Relaxed structures from a DFT study of gaseous SiF3Br; name: bromotrifluorosilane

They can include metastable forms and fragments. An ion may have rearranged or come apart. Learned potentials proposed many of the starting structures.

The neutral form of SiF3Br (1 Br, 3 F and 1 Si atoms, singlet), relaxed in ωB97X-D3(BJ):
5
pbc="F F F"
Si -0.088 0.015 0.05
F 0.089 1.13 1.145
F -0.562 -1.307 0.756
F -1.21 0.474 -0.952
Br 1.771 -0.313 -0.998

The cation of SiF3Br (1 Br, 3 F and 1 Si atoms, charge +1, doublet), relaxed in ωB97X-D3(BJ):
5
pbc="F F F"
Si -0.243 0.03 0.144
F 0.084 1.081 1.223
F -0.545 -1.385 0.678
F -1.107 0.514 -1.042
Br 1.812 -0.24 -1.003

The anion of SiF3Br (1 Br, 3 F and 1 Si atoms, charge -1, doublet), relaxed in ωB97X-D3(BJ):
5
pbc="F F F"
Si -0.052 -0.298 0.115
F 0.243 0.944 1.124
F -1.213 -1.063 1.025
F -1.038 0.347 -1.006
Br 2.06 0.07 -1.259
